Relaxed structures: Sc(0001) on LaOBr(001) (matlockite structure)

The metal film is strained to fit the substrate, and the learned potential PET-MAD placed it. DFT then relaxed the substrate's upper half and the film's two nearest planes, with the rest of the film rigid.

The interface (20 Br, 20 La, 20 O and 36 Sc atoms), relaxed in r2SCAN+rVV10:
96
Lattice="4.1434 4.1434 0 -12.4303 8.2869 0 0 0 34.0992" pbc="T T F"
Br -2.073 4.141 5.5
Br 2.07 4.141 5.5
Br -10.36 8.285 5.5
Br -6.217 8.285 5.5
Br -2.073 8.285 5.5
La -0.002 2.07 7.087
La -8.289 6.213 7.087
La -4.145 6.213 7.087
La -0.002 6.213 7.087
La -8.289 10.357 7.087
O -2.074 2.07 8.278
O 2.07 2.07 8.278
O -4.146 4.142 8.278
O -0.002 4.142 8.278
O 4.141 4.142 8.278
O -6.217 6.213 8.278
O -2.074 6.213 8.278
O -8.289 8.285 8.278
O -4.146 8.285 8.278
O -6.217 10.357 8.278
La -2.073 4.142 9.472
La 2.07 4.142 9.472
La -10.36 8.285 9.472
La -6.217 8.285 9.472
La -2.073 8.285 9.472
Br 0 2.072 10.97
Br -8.287 6.215 10.97
Br -4.143 6.215 10.97
Br 0 6.215 10.97
Br -8.287 10.359 10.97
Br -2.086 4.158 13.074
Br 2.065 4.151 13.051
Br -10.349 8.278 13.051
Br -6.2 8.271 13.075
Br -2.075 8.282 13.092
La -0.006 2.078 14.532
La -8.278 10.348 14.533
La -8.278 6.202 14.581
La -4.148 6.208 14.615
La -0.011 6.222 14.579
O 2.065 2.07 15.729
O -8.286 12.421 15.728
O -2.063 2.072 15.757
O -4.145 4.132 15.81
O -0.001 4.146 15.764
O -6.224 6.211 15.81
O -2.073 6.209 15.822
O -8.284 8.292 15.759
O -4.147 8.283 15.822
O -6.211 10.355 15.765
La 2.085 4.134 16.919
La -10.366 8.296 16.923
La -2.059 4.126 16.979
La -6.229 8.296 16.981
La -2.076 8.28 17.016
Br -0.004 2.023 18.484
Br -8.337 10.351 18.485
Br -4.221 6.126 18.55
Br 0.143 6.188 18.576
Br -8.307 6.347 18.566
Sc -1.796 1.736 20.749
Sc -4.118 4.031 20.719
Sc -6.326 6.241 20.717
Sc -8.622 8.562 20.747
Sc 1.559 2.552 20.781
Sc -7.805 11.917 20.781
Sc -0.85 4.908 20.922
Sc -3.121 7.237 20.882
Sc -5.451 9.512 20.915
Sc 0.127 1.328 23.279
Sc -2.2 3.585 23.323
Sc 1.086 4.498 23.31
Sc -4.462 5.896 23.298
Sc -1.219 6.818 23.324
Sc -10.003 7.3 23.31
Sc -6.771 8.159 23.322
Sc -3.54 9.139 23.323
Sc -9.029 10.484 23.278
Sc -1.74 1.71 25.913
Sc 1.482 2.631 25.913
Sc -4.042 4.012 25.913
Sc -0.82 4.933 25.913
Sc -6.344 6.314 25.913
Sc -3.121 7.235 25.913
Sc -8.646 8.616 25.913
Sc -5.423 9.537 25.913
Sc -7.725 11.839 25.913
Sc 0.101 1.25 28.505
Sc -2.201 3.552 28.505
Sc 1.022 4.473 28.505
Sc -4.503 5.854 28.505
Sc -1.28 6.774 28.505
Sc -10.027 7.235 28.505
Sc -6.804 8.156 28.505
Sc -3.582 9.076 28.505
Sc -9.106 10.458 28.505

The substrate's slab alone (20 Br, 20 La and 20 O atoms), relaxed in r2SCAN+rVV10:
60
Lattice="4.1434 4.1434 0 -12.4303 8.2869 0 0 0 34.0992" pbc="T T F"
Br -2.073 4.141 5.5
Br 2.07 4.141 5.5
Br -10.36 8.285 5.5
Br -6.217 8.285 5.5
Br -2.073 8.285 5.5
La -0.002 2.07 7.087
La -8.289 6.213 7.087
La -4.145 6.213 7.087
La -0.002 6.213 7.087
La -8.289 10.357 7.087
O -2.074 2.07 8.278
O 2.07 2.07 8.278
O -4.146 4.142 8.278
O -0.002 4.142 8.278
O 4.141 4.142 8.278
O -6.217 6.213 8.278
O -2.074 6.213 8.278
O -8.289 8.285 8.278
O -4.146 8.285 8.278
O -6.217 10.357 8.278
La -2.073 4.142 9.472
La 2.07 4.142 9.472
La -10.36 8.285 9.472
La -6.217 8.285 9.472
La -2.073 8.285 9.472
Br 0 2.072 10.97
Br -8.287 6.215 10.97
Br -4.143 6.215 10.97
Br 0 6.215 10.97
Br -8.287 10.359 10.97
Br -6.215 4.143 13.006
Br -2.072 4.143 13.006
Br 2.072 4.143 13.006
Br -10.359 8.287 13.006
Br -6.215 8.287 13.006
La -0.002 2.07 14.503
La -8.289 6.213 14.503
La -4.145 6.213 14.503
La -0.002 6.213 14.503
La -8.289 10.357 14.503
O -2.074 2.07 15.696
O 2.069 2.07 15.696
O -4.146 4.141 15.696
O -0.003 4.141 15.696
O 4.141 4.141 15.696
O -6.218 6.213 15.696
O -2.074 6.213 15.696
O -8.289 8.285 15.696
O -4.146 8.285 15.696
O -6.218 10.357 15.696
La -2.074 4.141 16.887
La 2.069 4.141 16.887
La -10.361 8.285 16.887
La -6.218 8.285 16.887
La -2.074 8.285 16.887
Br -0.002 2.07 18.474
Br -8.289 6.213 18.474
Br -4.146 6.213 18.474
Br -0.002 6.213 18.474
Br -8.289 10.356 18.474

The strained film alone (36 Sc atoms), relaxed in r2SCAN+rVV10:
36
Lattice="4.1434 4.1434 0 -12.4303 8.2869 0 0 0 34.0992" pbc="T T F"
Sc -1.083 2.368 20.736
Sc 2.14 3.288 20.736
Sc -3.385 4.669 20.736
Sc -0.162 5.59 20.736
Sc -8.91 6.051 20.736
Sc -5.687 6.971 20.736
Sc -2.464 7.892 20.736
Sc -11.212 8.353 20.736
Sc -7.989 9.273 20.736
Sc 0.805 1.96 23.269
Sc -4.719 3.341 23.269
Sc -1.497 4.261 23.269
Sc 1.726 5.182 23.269
Sc -7.021 5.643 23.269
Sc -3.799 6.563 23.269
Sc -9.323 7.944 23.269
Sc -6.101 8.865 23.269
Sc -8.402 11.167 23.269
Sc -1.061 2.392 25.875
Sc 2.162 3.313 25.875
Sc -3.363 4.694 25.875
Sc -0.14 5.615 25.875
Sc -8.888 6.075 25.875
Sc -5.665 6.996 25.875
Sc -2.442 7.917 25.875
Sc -11.19 8.377 25.875
Sc -7.967 9.298 25.875
Sc 0.78 1.932 28.467
Sc -4.744 3.313 28.467
Sc -1.522 4.234 28.467
Sc 1.701 5.155 28.467
Sc -7.046 5.615 28.467
Sc -3.823 6.536 28.467
Sc -9.348 7.917 28.467
Sc -6.125 8.838 28.467
Sc -8.427 11.14 28.467
